Relaxed structures: amorphous Ta45Si35Y20 oxynitride with 40% N

A learned potential made each cell by melting and quenching, and set its density. DFT then relaxed only the atoms.

A cell of the glass (N20O30Si10Ta13Y5), relaxed in r2SCAN:
78
Lattice="10.2188 0 0 0 10.2188 0 0 0 10.2188" pbc="T T T"
Y 5.492 5.778 0.054
O 1.258 8.374 0.506
Ta 2.737 1.8 0.631
O 8.489 0.801 0.731
N 8.145 3.986 0.806
O 0.082 5.894 0.832
N 4.306 0.531 0.865
N 4.341 7.769 1.034
Ta 7.853 9.432 1.438
Si 0.432 7.388 1.491
Ta 8.437 5.712 1.711
O 6.72 6.395 1.657
Y 1.642 4.559 1.888
N 9.093 7.916 1.854
N 5.448 2.725 2.151
Si 5.151 1.015 2.277
N 2.313 2.306 2.381
Y 7.88 2.376 2.465
O 3.768 5.251 2.498
O 1.58 6.78 2.533
N 6.643 0.18 2.605
Ta 3.543 7.36 2.686
O 2.621 9.076 2.874
N 8.924 4.967 3.387
Ta 4.991 3.908 3.61
O 4.429 0.647 3.721
O 9.09 0.843 3.692
Si 2.182 2.521 4.079
O 1.098 3.772 4.062
O 5.883 5.497 4.135
N 4.553 7.898 4.245
O 6.679 2.921 4.412
Ta 2.993 9.722 4.597
O 7.115 8.003 4.654
N 1.646 1.035 4.81
N 3.58 3.288 4.829
Si 5.894 6.974 4.878
Y 6.343 9.956 4.853
Ta 9.767 4.695 5.057
Ta 9.916 0.885 5.344
O 9.289 2.793 5.422
O 2.089 8.352 5.451
O 0.599 6.174 5.598
O 9.665 9.343 5.948
O 4.244 10.217 6.152
O 7.642 1.016 6.337
Ta 7.315 3.007 6.282
N 8.179 4.819 6.296
Si 1.771 7.035 6.41
N 3.157 6.103 6.612
N 5.953 6.526 6.564
O 5.524 3.294 6.666
Ta 3.589 3.769 6.896
O 1.634 3.858 7.017
O 8.423 7.392 7.176
O 0.206 1.457 7.311
Si 7.486 6.077 7.283
Si 9.631 8.416 7.336
Si 4.546 6.373 7.507
Si 4.004 0.526 7.697
N 0.987 7.851 7.699
N 3.256 2.076 7.859
O 4.47 4.899 8.348
O 5.493 0.295 8.384
Ta 1.1 2.624 8.413
O 7.657 2.799 8.382
Y 7.701 0.602 8.706
N 9.461 9.441 8.683
N 3.147 9.591 8.681
O 4.859 7.375 8.769
N 7.42 5.488 8.889
O 9.9 3.759 8.996
Ta 1.136 9.371 9.16
Si 8.279 4.063 9.311
N 1.251 1.087 9.852
Ta 4.656 9.121 9.892
O 2.38 3.557 10.17
O 6.718 9.107 10.19

A cell of the glass (N21O30Si10Ta13Y6), relaxed in r2SCAN:
80
Lattice="10.3167 0 0 0 10.3167 0 0 0 10.3167" pbc="T T T"
N 3.427 7.462 0.07
Si 3.491 2.211 0.294
O 0.074 2.3 0.364
Y 0.452 0.033 0.717
Ta 5.337 7.9 0.715
N 6.56 3.431 0.983
Si 1.926 7.467 0.991
O 2.458 3.266 1.114
N 6.917 0.62 1.192
Ta 0.711 4.463 1.511
N 4.337 1.784 1.717
Si 6.064 1.974 1.772
O 7.222 8.269 1.796
N 1.76 6.01 1.898
O 9.207 4.586 2.132
O 1.956 8.742 2.094
Si 7.679 9.89 2.258
O 9.249 10.262 2.39
N 4.77 7.584 2.649
O 1.454 0.829 2.673
Ta 2.787 2.229 2.922
Ta 7.52 4.097 2.918
O 1.101 3.333 3.107
O 6.603 2.375 3.26
N 6.583 5.645 3.477
Y 3.528 5.826 3.565
Ta 6.487 7.564 3.573
O 7.057 9.675 3.779
Y 9.912 1.695 3.87
Ta 2.155 9.445 3.904
O 3.687 3.261 4.197
O 3.414 0.651 4.254
O 8.46 3.55 4.522
N 2.414 7.733 4.753
O 8.173 7.651 4.92
O 0.72 9.943 4.888
O 5.736 8.277 5.37
N 8.641 0.772 5.58
O 4.299 6.063 5.613
N 1.566 5.079 5.746
Ta 4.175 1.85 5.785
N 0.873 2.108 5.78
Ta 7.7 9.438 5.829
O 5.953 1.757 5.874
Y 9.368 6.403 6.357
Ta 2.368 6.675 6.364
Si 5.19 7.164 6.434
Si 0.955 3.657 6.486
Y 7.777 2.764 6.676
Ta 10.281 0.618 6.797
O 3.955 3.439 6.811
O 9.291 8.931 6.849
O 3.631 0.63 7.041
O 6.512 6.459 7.043
O 9.765 4.211 7.062
O 0.867 7.257 7.372
O 6.842 9.782 7.494
N 4.001 7.653 7.588
N 9.381 1.763 8.036
N 1.677 3.311 8.143
O 0.958 9.901 8.162
Si 3.34 3.747 8.264
O 3.272 5.384 8.447
N 7.059 4.304 8.525
Si 7.063 5.999 8.568
N 8.587 6.78 8.553
Y 3.174 9.661 8.694
Ta 9.824 8.257 8.83
O 6.661 1.845 8.992
Ta 10.276 3.188 9.049
Si 4.106 6.671 9.015
Ta 7.01 0.03 9.429
N 4.376 3.121 9.472
Si 6.211 3.337 9.623
N 5.733 6.506 9.633
N 8.768 9.617 9.731
N 5.343 9.432 9.935
O 2.611 0.941 10.113
O 0.143 4.846 10.051
N 0.758 8.072 10.263

A cell of the glass (N21O32Si11Ta13Y6), relaxed in r2SCAN:
83
Lattice="10.4444 0 0 0 10.4444 0 0 0 10.4444" pbc="T T T"
O 3.4 8.63 0.055
Ta 1.75 5.473 0.238
Si 4.254 7.263 0.425
N 5.907 7.36 0.547
N 6.263 2.021 0.631
N 0.821 3.643 0.563
Ta 9.887 7.666 0.726
O 0.508 9.138 0.781
Ta 7.455 0.686 1.395
O 5.622 4.394 1.439
N 0.207 5.965 1.465
N 3.183 6.36 1.523
Ta 9.526 3.503 1.622
Y 2.338 10.241 1.594
Ta 4.749 2.438 2.129
O 4.246 0.677 2.176
N 8.861 1.776 2.165
O 8.994 7.773 2.416
O 3.091 3.179 2.661
O 8.509 4.808 2.706
O 6.754 9.923 2.714
O 1.254 1.131 3.095
Si 3.239 6.783 3.238
O 3.948 8.346 3.23
Ta 10.434 5.67 3.345
N 0.374 3.821 3.419
Y 6.387 5.08 3.536
N 5.682 2.608 3.733
N 1.563 6.822 3.822
Si 8.563 7.961 4.001
Ta 5.636 8.906 4.064
Ta 1.861 2.649 4.161
N 6.969 7.445 4.194
Y 9.555 1.043 4.363
N 4.2 5.916 4.384
O 9.198 9.322 4.554
O 9.527 6.763 4.757
O 3.451 1.466 5.073
Si 5.113 1.668 5.062
N 5.709 0.065 5.231
O 2.411 4.139 5.388
O 8.179 2.22 5.533
O 1.606 9.383 5.47
Ta 0.896 7.673 5.58
N 0.901 1.676 5.674
O 7.009 4.633 5.671
Si 3.192 5.512 5.728
O 5.32 8.24 5.937
Si 7.157 3.127 6.355
N 5.528 2.518 6.495
N 2.252 6.778 6.484
Ta 2.149 0.546 6.556
Y 6.192 6.42 6.679
O 4.247 5.249 7.066
O 10.138 7.619 7.241
Ta 5.814 9.788 7.182
O 3.672 9.728 7.288
O 7.653 10.137 7.307
O 3.048 1.949 7.812
O 7.669 3.27 7.943
Si 4.7 2.168 7.981
O 1.089 10.201 7.994
O 9.566 5.11 8.152
O 6.227 8.082 8.293
Y 9.348 0.123 8.527
O 5.4 0.779 8.453
Y 2.46 8.39 8.514
Si 3.852 4.847 8.634
Si 9.856 6.672 8.552
N 10.128 2.332 8.73
Si 9.051 3.663 8.762
N 4.883 3.529 9.042
O 6.59 5.659 8.952
N 2.295 4.359 9.059
O 3.779 6.323 9.449
Ta 1.46 2.589 9.475
N 0.785 6.85 9.597
Si 6.82 7.182 9.609
N 8.616 7.374 9.609
Ta 6.443 3.832 10.293
O 2.161 1.164 10.414
N 8.438 3.878 10.376
O 8.312 10.302 10.443

A cell of the glass (N20O30Si10Ta13Y5), relaxed in r2SCAN:
78
Lattice="10.2188 0 0 0 10.2188 0 0 0 10.2188" pbc="T T T"
Si 4.332 1.776 0.154
N 2.153 4.609 0.256
N 3.076 7.485 0.406
O 0.115 2.643 0.551
Ta 6.381 4.387 0.574
O 4.738 0.324 0.709
N 2.731 2.092 0.709
O 9.826 9.868 0.76
O 6.359 7.94 1.088
N 5.136 2.936 1.173
Ta 8.096 9.255 1.204
Ta 1.408 6.603 1.341
Y 2.675 9.801 1.281
Ta 4.601 6.931 1.482
N 7.761 0.831 1.674
Ta 3.389 3.996 1.709
Ta 9.709 1.391 1.808
N 7.749 4.793 1.786
O 5.089 5.137 2.144
N 1.227 8.156 2.343
O 2.937 5.877 2.424
O 0.261 5.516 2.555
N 0.808 0.525 2.947
Y 5.947 1.442 2.867
O 4.333 8.247 2.86
Ta 8.993 4.567 3.138
N 8.844 8.728 3.139
O 9.399 2.752 3.176
O 2.64 3.379 3.278
O 3.901 0.466 3.424
Si 0.331 9.113 3.432
Si 4.636 9.321 4.068
N 6.295 9.698 4.202
Si 7.738 8.797 4.474
Y 2.228 1.607 4.582
O 7.012 2.113 4.622
O 8.191 4.915 4.811
Y 3.167 4.849 4.997
O 7.388 7.364 5.13
N 0.878 9.042 5.131
O 2.125 6.626 5.152
O 4.155 2.782 5.318
O 5.232 5.738 5.393
N 3.792 8.907 5.468
Si 2.269 8.096 5.688
O 1.305 3.489 5.827
N 8.483 9.703 5.766
Ta 7.146 0.947 6.021
Ta 6.928 5.722 6.009
Si 9.981 9.263 6.452
O 2.622 0.945 6.646
N 5.404 0.731 6.856
N 6.528 3.845 6.96
Ta 4.801 2.983 7.075
O 9.9 7.801 7.215
Si 0.762 3.851 7.314
O 3.733 4.525 7.314
O 2.429 8.13 7.336
Ta 4.041 9.636 7.344
O 8.144 1.813 7.413
O 0.304 0.152 7.524
N 9.325 4.274 7.645
O 1.209 5.418 7.778
Si 7.902 3.358 7.897
N 7.605 6.387 7.918
Si 1.655 0.96 7.956
N 5.064 8.203 8.195
Ta 9.63 6.268 8.259
N 1.36 2.607 8.416
Y 3.249 6.35 8.555
O 2.672 0.082 8.925
O 4.59 2.278 8.862
Ta 6.507 7.492 9.158
O 7.396 3.488 9.453
O 7.858 8.807 9.526
N 5.436 5.926 9.948
O 10.21 6.615 10.015
Si 1.571 3.031 10.076

A cell of the glass (N20O31Si9Ta13Y7), relaxed in r2SCAN:
80
Lattice="10.3255 0 0 0 10.3255 0 0 0 10.3255" pbc="T T T"
O 8.183 2.062 0.149
O 9.776 4.924 0.114
Ta 4.959 5.407 0.112
O 2.47 8.989 0.188
Si 7.591 0.528 0.332
O 6.932 7.668 0.324
O 8.748 9.693 0.429
N 1.214 2.413 0.609
N 3.869 3.844 0.631
N 6.889 4.858 0.764
O 1.365 6.844 0.753
N 4.196 7.025 0.773
Si 2.698 7.715 1.189
Si 0.191 5.83 1.342
Ta 7.399 3.209 1.585
N 9.217 6.963 1.556
O 4.064 0.572 1.721
N 6.762 0.324 1.774
Ta 8.082 8.413 1.798
Si 5.423 1.096 2.44
Ta 0.638 2.715 2.44
N 5.623 2.808 2.393
Si 4.07 3.646 2.356
N 0.909 4.903 2.548
N 8.951 3.137 2.707
O 2.938 8.345 2.678
N 0.659 0.866 2.956
O 2.772 2.816 3.016
N 3.933 5.11 3.221
O 6.593 8.069 3.302
N 8.888 9.122 3.529
Y 2.76 0.129 3.665
O 4.996 0.871 4.043
Y 4.457 7.245 3.971
Si 10.147 10.163 4.003
Ta 2.186 4.921 4.072
Si 7.528 8.782 4.495
O 0.827 3.398 4.681
O 2.246 6.706 4.694
O 1.021 9.24 4.653
Y 8.862 3.184 5.115
O 6.995 10.17 5.065
O 9.59 0.853 5.169
O 6.709 2.558 5.324
Si 6.015 1.092 5.353
O 3.737 9.097 5.42
O 7.558 7.747 5.736
O 2.93 4.227 5.835
O 2.618 1.309 5.871
O 7.999 4.969 6.018
O 4.875 6.365 5.99
N 10.243 6.308 6.072
Ta 1.132 7.738 6.061
Ta 1.804 2.856 6.433
N 5.27 0.878 6.86
Y 6.047 4.442 6.917
Ta 8.616 6.694 6.937
O 9.728 8.783 6.939
O 10.206 2.561 6.971
Ta 9.624 0.425 7.116
Ta 3.638 10.007 7.094
O 1.735 9.63 7.324
N 7.981 1.004 7.535
Ta 3.978 6.887 7.577
N 2.094 7.083 7.591
Si 6.412 1.349 8.065
N 4.497 8.658 8.159
N 7.37 5.774 8.327
O 6.177 2.883 8.432
N 2.041 3.157 8.371
N 4.588 5.39 8.611
O 0.068 0.598 8.873
O 9.407 7.198 8.851
O 3.585 0.831 9.14
Y 10.097 2.819 9.243
Y 0.754 8.744 9.169
O 6.436 0.376 9.464
Ta 2.843 2.443 9.888
Ta 8.121 6.216 9.984
Y 4.67 9.421 10.298

A cell of the glass (N20O30Si10Ta13Y5), relaxed in r2SCAN:
78
Lattice="10.2188 0 0 0 10.2188 0 0 0 10.2188" pbc="T T T"
O 8.794 0.557 0.216
N 10.014 8.122 0.154
N 8.169 6.221 0.254
Y 9.289 4.195 0.358
Y 3.447 2.976 0.481
Ta 0.429 9.931 0.613
O 5.453 2.009 0.772
N 5.398 9.582 0.863
O 3.401 7.123 1.209
O 0.317 5.731 1.253
O 2.17 9.463 1.278
Ta 9.133 7.208 1.734
O 4.154 4.545 1.932
Ta 2.13 5.414 1.854
O 0.377 1.195 1.99
N 1.702 3.506 1.956
O 7.695 8.339 2.121
Ta 5.781 8.446 2.292
O 5.859 6.472 2.489
O 9.338 3.483 2.74
O 0.077 8.75 2.665
Y 6.156 1.659 2.81
Si 0.551 2.641 2.797
Ta 2.435 8.339 2.812
Si 5.282 5.044 2.986
N 6.572 3.936 3.264
O 8.916 6.093 3.321
N 1.829 6.601 3.29
N 8.337 0.727 3.55
O 4.007 1.735 3.499
N 4.197 8.241 3.644
O 6.12 9.808 3.697
Ta 10.087 0.124 3.859
Ta 8.149 4.583 4.133
O 1.998 9.849 4.062
N 0.861 1.957 4.353
O 4.409 5.127 4.391
Ta 2.859 1.287 4.851
Ta 7.489 10.094 5.147
O 7.255 5.753 5.386
Ta 4.555 8.518 5.49
N 9.461 9.659 5.569
O 2.892 3.126 5.713
O 8.774 3.599 5.704
O 4.135 0.119 5.753
O 6.697 1.401 5.763
N 6.557 8.423 5.895
Ta 3.931 4.726 6.153
O 2.866 7.976 6.196
Y 0.534 2.897 6.461
O 5.008 6.571 6.502
Si 6.668 6.812 6.48
N 1.709 0.87 6.81
O 5.235 3.872 7.062
N 2.32 5.481 7.221
Y 7.212 2.855 7.287
Ta 0.175 9.964 7.319
Si 2.203 7.226 7.462
N 0.603 7.859 7.638
N 9.039 1.319 7.733
N 7.492 6.559 7.964
O 8.574 9.104 8.383
Si 2.276 1.313 8.462
N 1.718 2.979 8.621
Si 1.736 4.676 8.669
O 0.141 5.229 8.81
Ta 9.319 7.275 8.772
O 3.192 7.526 8.76
Si 8.193 0.421 8.949
O 6.578 0.788 8.913
N 1.091 0.264 9.178
N 3.789 1.16 9.194
O 7.32 4.125 9.252
Si 6.922 5.737 9.366
O 5.353 6.123 9.718
Si 3.764 6.538 9.924
Si 5.226 0.695 9.982
N 2.75 5.147 9.966
